Relaxed structures from a DFT study of these cases:
- an O vacancy with added Cl near the interface of amorphous HfO2 on amorphous In2O3
- an O vacancy near the interface of amorphous HfO2 on amorphous In2O3

They can include metastable forms and reference structures, such as a clean host or a free molecule. Learned potentials proposed many of the starting structures, and made any amorphous part.

A periodic cell (ClHf40In52O157, charge +1), relaxed in r2SCAN:
250
Lattice="11 0 0 0 11 0 0 0 26.2338" pbc="T T T"
O 10.878 9.482 0.008
Hf 7.74 8.12 0.24
Hf 5.59 5.479 0.341
O 9.541 7.138 0.272
O 5.85 9.458 0.254
O 0.024 4.561 0.401
O 3.901 6.448 0.523
In 9.842 0.238 0.643
O 1.062 0.818 0.584
In 1.819 5.7 0.602
O 7.738 0.879 0.748
O 2.743 3.682 0.993
O 2.803 9.671 1.121
In 5.743 0.34 1.402
In 0.782 2.906 1.425
In 4.326 8.284 1.432
O 3.793 1.27 1.595
O 6.505 7.169 1.636
O 8.671 9.339 1.676
O 9.911 1.992 1.896
In 10.734 8.328 1.918
In 7.936 2.874 2.064
O 5.588 4.599 2.112
O 1.529 7.258 2.083
In 2.135 0.148 2.463
O 6.108 2.014 2.647
In 4.195 3.063 2.712
O 1.024 4.759 2.892
O 8.268 4.746 3
O 0.206 10.185 3.068
O 5.628 10.154 3.221
O 1.384 1.955 3.293
O 4.266 7.491 3.404
In 7.498 9.184 3.353
In 6.508 5.93 3.463
In 10.16 5.335 3.623
In 2.365 6.439 3.799
O 10.045 7.458 3.756
In 10.292 1.433 3.923
O 8.252 2.008 4.103
O 3.507 4.508 4.18
O 7.173 7.57 4.504
O 2.681 10.556 4.505
In 6.338 0.95 4.581
O 4.349 1.992 4.656
In 1.581 3.607 4.668
O 10.438 3.421 4.766
In 4.233 9.041 4.858
O 7.894 10.443 4.945
In 0.791 9.584 5.044
O 2.24 8.044 5.284
O 6.42 4.996 5.418
In 8.302 3.571 5.542
O 1.274 5.588 5.565
O 10.712 0.465 5.694
O 9.229 5.482 5.67
In 8.963 7.511 5.668
In 4.799 3.706 5.826
In 3.2 0.862 6.143
O 6.689 2.374 6.237
O 5.093 10.674 6.167
O 1.833 2.551 6.444
O 10.364 8.893 6.477
O 4.613 7.901 6.642
In 8.987 10.547 6.672
In 10.761 4.938 7.014
In 2.623 6.729 6.999
In 6.016 6.329 7.148
O 4.176 5.187 7.241
O 7.575 7.884 7.189
O 9.63 3.103 7.426
In 0.325 1.583 7.532
O 4.208 2.326 7.473
O 1.877 10.885 7.609
In 5.997 1.357 7.896
In 5.713 9.32 7.881
O 1.566 5.02 8.136
O 7.396 10.752 8.086
O 10.074 6.465 8.29
O 10.116 0.106 8.399
In 2.962 3.603 8.541
O 7.276 5.136 8.592
O 1.693 7.698 8.579
In 0.37 9.274 8.578
O 4.698 10.941 9.023
In 8.261 7.16 9.087
O 5.933 7.633 9.113
In 8.69 3.495 9.337
O 1.499 2.157 9.361
In 2.652 0.335 9.606
O 6.619 2.37 9.623
In 0.693 6.072 9.703
O 9.552 8.856 9.684
O 10.44 4.369 9.981
In 8.612 10.805 9.988
O 4.035 4.171 10.19
In 6.025 4.477 10.176
O 1.33 9.981 10.446
O 9.322 1.807 10.627
In 5.564 0.814 10.882
O 6.661 10.002 10.868
In 0.348 2.882 11.077
O 7.903 7.301 11.183
In 5.665 7.995 11.165
O 7.826 4.27 11.296
O 3.558 7.427 11.258
O 3.584 1.11 11.355
O 0.447 7.153 11.444
O 1.657 4.726 11.533
O 5.718 5.887 11.738
In 9.673 8.271 11.797
In 1.986 8.601 11.861
In 3.639 5.41 11.953
O 9.027 10.293 12.046
In 8.268 2.591 12.414
O 6.71 1.203 12.526
O 0.95 1.597 12.733
In 7.646 5.862 12.75
O 10.221 3.677 12.87
In 0.2 5.512 12.925
In 3.028 2.236 13.039
O 4.44 3.697 13.125
O 5.821 8.662 13.195
In 7.178 10.253 13.194
In 10.487 0.013 13.293
O 0.188 9.056 13.282
O 9.481 6.796 13.399
O 3.111 9.084 13.556
O 9.246 1.575 14.006
O 7.203 3.546 14.162
O 1.593 3.931 14.226
O 3.954 6.082 14.152
O 3.627 1.032 14.627
Hf 0.109 2.668 14.595
O 6.671 6.072 14.587
O 8.708 9.305 14.647
O 0.75 6.438 14.731
Hf 4.515 8.093 14.702
Hf 5.377 4.346 14.799
In 2.225 10.446 14.82
O 0.48 0.565 15.124
Hf 10.419 8.04 15.093
O 6.863 0.363 15.157
Hf 2.399 5.514 15.502
Hf 7.908 2.234 15.586
O 9.678 3.657 15.645
O 1.181 8.835 15.695
O 3.576 3.877 15.949
O 6.141 8.463 15.874
O 3.832 9.763 16.098
Hf 4.914 0.626 16.195
O 5.879 2.625 16.238
O 9.192 6.553 16.253
O 3.31 7.192 16.301
Hf 8.085 10.098 16.437
Hf 7.114 6.864 16.455
O 9.116 0.863 16.568
O 0.889 2.453 16.618
O 5.677 5.376 16.712
O 10.045 9.396 16.849
Hf 9.368 4.769 17.262
Hf 2.254 8.543 17.345
Hf 0.048 0.781 17.375
O 8.018 3.26 17.448
O 1.693 5.059 17.356
O 6.237 10.774 17.541
Hf 2.57 3.14 17.637
O 3.671 1.143 17.665
O 7.869 8.421 17.737
O 1.479 10.443 17.84
Hf 6.232 4.01 17.999
O 0.638 7.478 18.107
O 7.631 5.641 18.256
O 4.412 3.406 18.555
O 10.567 4.495 18.798
Hf 9.932 8.638 18.775
O 8.574 10.415 18.787
O 10.088 1.596 19.035
O 1.513 1.686 18.993
Hf 6.697 9.674 19.086
O 3.01 9.052 19.22
Hf 1.086 5.802 19.336
Cl 3.572 6.303 19.299
O 5.933 7.869 19.318
Hf 2.87 0.159 19.358
O 2.13 3.942 19.62
O 9.051 7.235 19.896
Hf 0.253 2.928 20.15
O 6.133 4.462 20.115
Hf 7.141 6.417 20.245
O 10.542 9.884 20.239
O 4.931 10.298 20.186
Hf 8.988 0.594 20.438
Hf 4.152 3.591 20.531
O 7.211 1.758 20.587
O 0.537 7.377 20.641
O 3.811 1.603 20.691
Hf 4.283 8.288 20.675
O 7.294 10.224 21.038
O 0.285 4.891 21.179
O 1.938 10.761 21.238
O 8.467 5.115 21.254
O 9.599 2.473 21.356
O 5.496 6.883 21.513
Hf 5.695 0.71 21.617
Hf 0.875 9.075 21.713
Hf 7.472 3.477 21.809
Hf 9.91 6.519 21.846
O 1.134 2.451 21.979
O 3.233 4.665 21.955
O 7.862 7.552 22.033
O 2.833 8.103 22.034
O 5.402 2.795 22.18
O 9.376 0.108 22.387
O 10.049 8.516 22.638
O 4.251 10.908 22.765
Hf 2.472 1.039 22.867
Hf 8.104 9.542 22.881
Hf 1.351 4.436 23.009
O 6.447 4.832 23.081
O 0.704 6.457 23.178
Hf 10.24 1.782 23.311
Hf 6.484 6.831 23.4
O 6.792 0.337 23.473
O 8.213 2.797 23.519
Hf 4.457 4.393 23.607
O 6.159 8.87 23.57
O 3.02 2.804 23.82
O 1.184 9.037 23.816
O 0.823 0.608 23.871
O 9.278 6.26 23.906
O 10.787 3.65 23.995
O 4.571 6.435 23.96
Hf 2.639 7.298 24.001
O 2.532 5.213 24.485
Hf 5.035 10.285 24.572
Hf 10.499 7.862 24.691
O 8.577 8.979 24.794
O 3.153 0.419 24.9
O 3.544 8.899 24.919
O 9.357 1.116 25.025
Hf 7.442 1.797 25.122
In 9.436 4.739 25.342
O 6.906 6.548 25.414
O 5.036 3.875 25.489
O 5.51 1.117 25.581
O 1.299 7.352 25.602
Hf 1.793 10.077 25.581
In 3.576 2.246 25.884
O 7.863 3.598 26.192

A periodic cell (ClHf40In52O157, charge +1), relaxed in HSE06:
250
Lattice="11 0 0 0 11 0 0 0 26.2338" pbc="T T T"
O 10.869 9.485 0.03
O 9.53 7.164 0.321
Hf 7.731 8.101 0.277
O 5.79 9.453 0.298
O 0.012 4.521 0.401
Hf 5.553 5.513 0.363
O 3.854 6.455 0.538
O 1.035 0.837 0.591
In 1.779 5.678 0.645
In 9.828 0.229 0.661
O 7.736 0.846 0.749
O 2.726 3.671 0.998
O 2.747 9.709 1.117
In 5.735 0.348 1.418
In 0.769 2.885 1.427
In 4.229 8.304 1.406
O 3.791 1.287 1.615
O 6.49 7.127 1.631
O 8.64 9.331 1.716
O 9.898 1.964 1.932
In 10.725 8.331 1.939
In 7.947 2.871 2.062
O 5.579 4.615 2.128
O 1.511 7.252 2.088
In 2.112 0.165 2.472
O 6.125 2.028 2.64
In 4.208 3.08 2.715
O 1.013 4.764 2.891
O 8.309 4.758 2.929
O 0.218 10.163 3.077
O 1.358 1.966 3.299
O 5.639 10.229 3.266
In 6.594 5.911 3.444
O 4.193 7.604 3.385
In 7.473 9.241 3.388
In 10.162 5.331 3.624
In 2.354 6.479 3.809
O 10.082 7.437 3.774
In 10.281 1.49 3.964
O 8.249 2.08 4.138
O 3.496 4.531 4.171
O 7.217 7.574 4.461
O 2.657 10.597 4.528
In 6.337 1 4.592
O 4.364 2.04 4.664
In 1.594 3.627 4.656
O 10.458 3.454 4.806
In 4.198 9.091 4.87
In 0.777 9.608 5.047
O 7.885 10.498 4.964
O 2.22 8.073 5.304
O 6.423 5.021 5.415
In 8.299 3.587 5.607
O 1.297 5.604 5.568
O 10.692 0.483 5.702
O 9.222 5.487 5.662
In 8.976 7.513 5.655
In 4.792 3.755 5.823
In 3.198 0.904 6.149
O 5.063 10.715 6.183
O 6.681 2.401 6.261
O 1.816 2.557 6.426
O 10.345 8.917 6.466
O 4.616 7.951 6.637
In 8.979 10.558 6.683
In 10.774 4.95 6.984
In 2.616 6.758 6.998
In 6.009 6.371 7.145
O 4.173 5.244 7.221
O 7.584 7.869 7.168
In 0.329 1.597 7.537
O 4.2 2.383 7.469
O 9.639 3.139 7.458
O 1.877 10.93 7.635
In 5.981 1.395 7.91
In 5.689 9.369 7.885
O 1.554 5.03 8.14
O 7.385 10.779 8.084
O 10.05 6.432 8.284
O 10.111 0.126 8.398
In 2.957 3.636 8.554
O 7.266 5.157 8.61
O 1.651 7.709 8.552
In 0.383 9.321 8.588
O 4.691 10.985 9.028
In 8.261 7.185 9.067
O 5.94 7.691 9.099
O 1.498 2.189 9.37
In 8.707 3.538 9.367
In 2.656 0.378 9.624
O 6.6 2.387 9.637
In 0.659 6.094 9.681
O 9.564 8.875 9.672
O 10.435 4.402 10.049
In 8.606 10.817 9.991
O 4.041 4.226 10.169
In 6.03 4.484 10.181
O 1.371 9.988 10.438
O 9.31 1.828 10.626
In 5.572 0.83 10.893
O 6.661 10.024 10.855
In 0.358 2.904 11.097
O 7.918 7.319 11.158
In 5.665 8.012 11.152
O 7.814 4.27 11.322
O 3.567 7.441 11.267
O 3.6 1.149 11.359
O 0.455 7.165 11.426
O 1.669 4.734 11.562
O 5.725 5.911 11.716
In 9.684 8.281 11.781
In 3.648 5.423 11.947
In 1.99 8.603 11.852
O 9.033 10.292 12.042
In 8.272 2.592 12.428
O 6.735 1.187 12.521
O 0.952 1.6 12.727
In 7.645 5.897 12.722
O 10.231 3.683 12.888
In 0.199 5.519 12.909
In 3.033 2.24 13.06
O 4.433 3.707 13.118
O 5.813 8.68 13.178
In 7.185 10.248 13.193
In 10.49 0.015 13.292
O 0.179 9.063 13.272
O 9.486 6.802 13.368
O 3.095 9.1 13.544
O 9.255 1.567 14.006
O 3.956 6.085 14.148
O 7.187 3.487 14.177
O 1.607 3.909 14.239
O 3.626 1.027 14.636
Hf 0.11 2.664 14.595
O 6.702 6.025 14.567
O 8.703 9.288 14.647
O 0.749 6.425 14.715
Hf 4.495 8.097 14.689
Hf 5.389 4.329 14.793
In 2.226 10.444 14.825
O 0.489 0.561 15.116
Hf 10.416 8.031 15.081
O 6.867 0.343 15.166
Hf 2.403 5.502 15.493
Hf 7.912 2.209 15.599
O 9.672 3.625 15.662
O 1.172 8.836 15.69
O 6.127 8.421 15.848
O 3.589 3.877 15.953
O 3.827 9.756 16.088
Hf 4.918 0.615 16.204
O 9.187 6.525 16.246
O 5.882 2.6 16.257
O 3.293 7.194 16.285
Hf 7.115 6.842 16.439
Hf 8.088 10.073 16.441
O 9.126 0.831 16.573
O 0.895 2.445 16.62
O 5.692 5.354 16.693
O 10.027 9.337 16.853
Hf 9.357 4.75 17.267
Hf 2.243 8.537 17.34
Hf 0.054 0.783 17.379
O 1.704 5.049 17.354
O 8.012 3.243 17.456
O 6.238 10.744 17.541
Hf 2.575 3.136 17.636
O 3.672 1.122 17.673
O 7.841 8.399 17.733
O 1.464 10.43 17.853
Hf 6.227 3.995 17.996
O 0.641 7.464 18.114
O 7.621 5.624 18.254
O 4.412 3.389 18.565
O 10.572 4.481 18.79
Hf 9.926 8.615 18.791
O 8.573 10.381 18.797
O 10.095 1.569 19.045
O 1.517 1.679 18.989
Hf 6.694 9.652 19.092
O 3.026 9.047 19.204
Hf 1.085 5.787 19.333
Cl 3.569 6.295 19.295
O 5.926 7.855 19.347
Hf 2.862 0.147 19.364
O 2.13 3.932 19.616
O 9.019 7.231 19.912
Hf 0.254 2.912 20.15
O 6.131 4.442 20.117
O 4.935 10.276 20.206
Hf 7.128 6.398 20.265
O 10.534 9.864 20.255
Hf 8.995 0.563 20.45
Hf 4.157 3.566 20.539
O 7.22 1.736 20.616
O 0.502 7.367 20.634
O 3.805 1.579 20.709
Hf 4.267 8.275 20.68
O 7.298 10.205 21.048
O 0.28 4.87 21.169
O 1.934 10.734 21.247
O 8.46 5.097 21.267
O 9.618 2.43 21.364
O 5.479 6.875 21.524
Hf 5.704 0.686 21.631
Hf 0.861 9.051 21.732
Hf 7.458 3.463 21.827
Hf 9.903 6.502 21.861
O 1.146 2.435 21.975
O 3.238 4.641 21.951
O 2.812 8.099 22.041
O 7.851 7.518 22.07
O 5.404 2.777 22.179
O 9.375 0.076 22.401
O 10.034 8.485 22.658
O 4.255 10.903 22.784
Hf 2.49 1.036 22.858
Hf 8.094 9.518 22.901
Hf 1.355 4.42 22.992
O 6.428 4.826 23.084
O 0.724 6.442 23.14
Hf 10.245 1.75 23.314
Hf 6.442 6.829 23.415
O 6.79 0.317 23.487
O 8.22 2.774 23.525
Hf 4.439 4.387 23.624
O 6.142 8.866 23.586
O 3.03 2.792 23.825
O 1.151 9.008 23.845
O 0.843 0.584 23.867
O 9.324 6.22 23.946
O 10.802 3.614 23.985
O 4.544 6.431 23.979
Hf 2.6 7.281 24.018
O 2.528 5.193 24.461
Hf 5.014 10.274 24.596
Hf 10.476 7.846 24.725
O 8.555 8.95 24.812
O 3.158 0.437 24.913
O 3.498 8.908 24.935
O 9.367 1.089 25.031
Hf 7.452 1.761 25.128
In 9.452 4.661 25.317
O 6.882 6.548 25.42
O 5.028 3.888 25.508
O 5.512 1.106 25.597
O 1.254 7.274 25.603
Hf 1.759 10.122 25.563
In 3.589 2.254 25.897
O 7.9 3.543 26.189

A periodic cell (ClHf40In52O157, net moment 1 μB), relaxed in HSE06:
250
Lattice="11 0 0 0 11 0 0 0 26.2338" pbc="T T T"
O 10.875 9.477 0.011
Hf 5.539 5.525 0.347
O 9.534 7.157 0.307
Hf 7.735 8.098 0.273
O 5.802 9.452 0.27
O 0.018 4.513 0.378
O 3.842 6.468 0.524
O 1.037 0.833 0.577
In 9.835 0.222 0.666
O 7.742 0.824 0.728
In 1.772 5.678 0.678
O 2.727 3.671 0.982
O 2.762 9.711 1.103
In 5.743 0.348 1.406
In 0.768 2.881 1.414
In 4.249 8.308 1.417
O 3.796 1.289 1.601
O 6.465 7.142 1.609
O 8.647 9.325 1.703
O 9.89 1.968 1.924
In 10.728 8.337 1.939
In 7.948 2.901 2.056
O 5.584 4.622 2.106
O 1.521 7.271 2.088
In 2.118 0.167 2.466
O 6.136 2.034 2.615
In 4.217 3.085 2.703
O 1.011 4.773 2.863
O 8.313 4.811 2.855
O 0.218 10.172 3.052
O 5.638 10.229 3.24
O 1.352 1.971 3.282
In 6.588 5.926 3.434
O 4.207 7.599 3.389
In 7.483 9.266 3.388
In 10.156 5.34 3.608
In 2.361 6.495 3.812
O 10.096 7.447 3.771
In 10.268 1.518 3.967
O 8.243 2.142 4.135
O 3.504 4.538 4.151
O 7.226 7.589 4.443
O 2.656 10.609 4.514
In 6.338 1.021 4.587
O 4.371 2.046 4.65
In 1.608 3.632 4.634
O 10.475 3.48 4.809
In 4.197 9.099 4.869
O 7.898 10.547 4.94
In 0.769 9.623 5.034
O 2.219 8.092 5.297
O 6.421 5.028 5.403
In 8.285 3.605 5.644
O 9.214 5.499 5.636
O 1.318 5.612 5.552
O 10.691 0.501 5.696
In 8.979 7.527 5.654
In 4.789 3.76 5.82
In 3.201 0.908 6.147
O 5.061 10.71 6.173
O 6.675 2.406 6.272
O 1.824 2.568 6.411
O 10.342 8.936 6.464
O 4.605 7.948 6.641
In 8.974 10.575 6.681
In 10.787 4.952 6.934
In 2.625 6.776 6.991
In 6.006 6.374 7.142
O 4.169 5.243 7.222
O 7.571 7.888 7.154
In 0.334 1.617 7.532
O 4.199 2.384 7.472
O 9.649 3.164 7.469
O 1.875 10.946 7.644
In 5.985 1.41 7.933
In 5.683 9.379 7.88
O 1.542 5.043 8.136
O 7.385 10.786 8.096
O 10.018 6.418 8.245
O 10.11 0.149 8.4
In 2.962 3.657 8.547
O 1.641 7.731 8.538
O 7.273 5.163 8.614
In 0.398 9.365 8.572
O 4.692 10.991 9.045
In 8.251 7.209 9.055
O 5.949 7.702 9.102
O 1.499 2.211 9.372
In 8.741 3.585 9.38
In 2.662 0.402 9.635
In 0.619 6.143 9.629
O 6.592 2.39 9.669
O 9.579 8.878 9.665
In 8.612 10.833 9.986
O 10.443 4.462 10.129
O 4.046 4.246 10.165
In 6.039 4.481 10.182
O 1.374 10.004 10.448
O 9.332 1.854 10.632
In 5.567 0.844 10.913
O 6.657 10.029 10.887
In 0.377 2.909 11.103
O 7.929 7.333 11.157
In 5.669 8.021 11.151
O 7.822 4.279 11.339
O 3.579 7.442 11.266
O 3.594 1.166 11.384
O 0.481 7.152 11.419
O 1.71 4.668 11.642
O 5.736 5.919 11.716
In 9.704 8.282 11.764
In 2.005 8.607 11.839
In 3.663 5.423 11.945
O 9.045 10.293 12.036
In 8.286 2.594 12.432
O 6.749 1.192 12.537
O 0.948 1.588 12.738
In 7.654 5.912 12.716
O 10.242 3.676 12.918
In 0.202 5.513 12.884
In 3.024 2.273 13.077
O 4.466 3.704 13.124
O 5.824 8.666 13.194
In 7.193 10.243 13.178
In 10.509 0.017 13.271
O 0.185 9.057 13.269
O 9.501 6.805 13.362
O 3.103 9.09 13.544
O 9.258 1.551 14.012
O 7.205 3.483 14.193
O 3.967 6.078 14.152
O 1.639 3.859 14.274
O 3.629 1.027 14.64
Hf 0.116 2.648 14.603
O 6.717 6.022 14.568
O 0.758 6.4 14.705
Hf 4.504 8.087 14.688
O 8.703 9.262 14.651
Hf 5.408 4.323 14.793
In 2.233 10.438 14.815
O 0.491 0.542 15.123
Hf 10.427 8.017 15.067
O 6.872 0.328 15.169
Hf 2.413 5.486 15.488
Hf 7.92 2.194 15.6
O 9.681 3.607 15.675
O 1.182 8.819 15.683
O 6.128 8.408 15.863
O 3.611 3.872 15.964
O 3.83 9.745 16.087
Hf 4.925 0.605 16.197
O 9.201 6.513 16.245
O 5.891 2.585 16.263
O 3.302 7.178 16.289
Hf 7.127 6.832 16.437
Hf 8.096 10.058 16.435
O 9.129 0.816 16.577
O 0.902 2.424 16.633
O 5.706 5.347 16.696
O 10.042 9.336 16.853
Hf 9.365 4.739 17.268
O 1.71 5.034 17.348
Hf 2.253 8.525 17.333
Hf 0.059 0.757 17.373
O 8.02 3.229 17.462
O 6.242 10.73 17.542
Hf 2.585 3.121 17.631
O 3.681 1.108 17.672
O 7.859 8.387 17.731
O 1.475 10.414 17.854
Hf 6.236 3.982 17.993
O 0.651 7.451 18.109
O 7.632 5.613 18.254
O 4.423 3.37 18.564
O 10.581 4.468 18.788
Hf 9.938 8.603 18.785
O 8.582 10.369 18.796
O 10.105 1.555 19.039
O 1.53 1.66 18.997
Hf 6.704 9.638 19.087
O 3.039 9.029 19.2
Hf 1.097 5.773 19.326
Cl 3.581 6.279 19.292
O 5.938 7.841 19.343
Hf 2.874 0.131 19.36
O 2.14 3.918 19.607
O 9.033 7.217 19.906
Hf 0.266 2.897 20.142
O 6.142 4.429 20.113
O 10.545 9.851 20.25
O 4.946 10.26 20.204
Hf 7.14 6.386 20.261
Hf 9.006 0.551 20.444
Hf 4.169 3.549 20.535
O 7.23 1.724 20.607
O 0.517 7.355 20.629
O 3.816 1.563 20.706
Hf 4.278 8.26 20.68
O 7.308 10.195 21.04
O 0.293 4.859 21.16
O 1.946 10.716 21.243
O 8.473 5.084 21.26
O 9.629 2.418 21.355
O 5.489 6.859 21.519
Hf 5.716 0.671 21.627
Hf 0.873 9.036 21.73
Hf 7.469 3.45 21.819
O 3.25 4.63 21.936
Hf 9.915 6.49 21.855
O 1.159 2.424 21.965
O 2.824 8.082 22.039
O 7.861 7.508 22.058
O 5.417 2.764 22.172
O 9.384 0.065 22.394
O 10.044 8.475 22.65
Hf 2.502 1.025 22.85
O 4.265 10.893 22.774
Hf 8.102 9.508 22.893
Hf 1.366 4.409 22.982
O 6.44 4.816 23.072
O 0.73 6.429 23.133
Hf 10.255 1.738 23.308
Hf 6.46 6.818 23.413
O 6.802 0.301 23.476
O 8.23 2.756 23.511
Hf 4.449 4.38 23.614
O 6.145 8.854 23.566
O 3.04 2.783 23.811
O 1.159 8.993 23.841
O 0.852 0.572 23.854
O 9.325 6.212 23.932
O 10.807 3.606 23.968
O 4.562 6.423 23.983
Hf 2.609 7.268 24.023
O 2.545 5.182 24.437
Hf 5.022 10.262 24.592
Hf 10.483 7.837 24.723
O 8.555 8.936 24.8
O 3.166 0.431 24.9
O 3.504 8.903 24.922
O 9.383 1.078 25.024
Hf 7.463 1.748 25.125
In 9.455 4.657 25.307
O 6.897 6.535 25.413
O 5.032 3.887 25.497
O 5.518 1.105 25.578
O 1.255 7.25 25.596
Hf 1.767 10.119 25.559
In 3.595 2.251 25.889
O 7.91 3.527 26.168
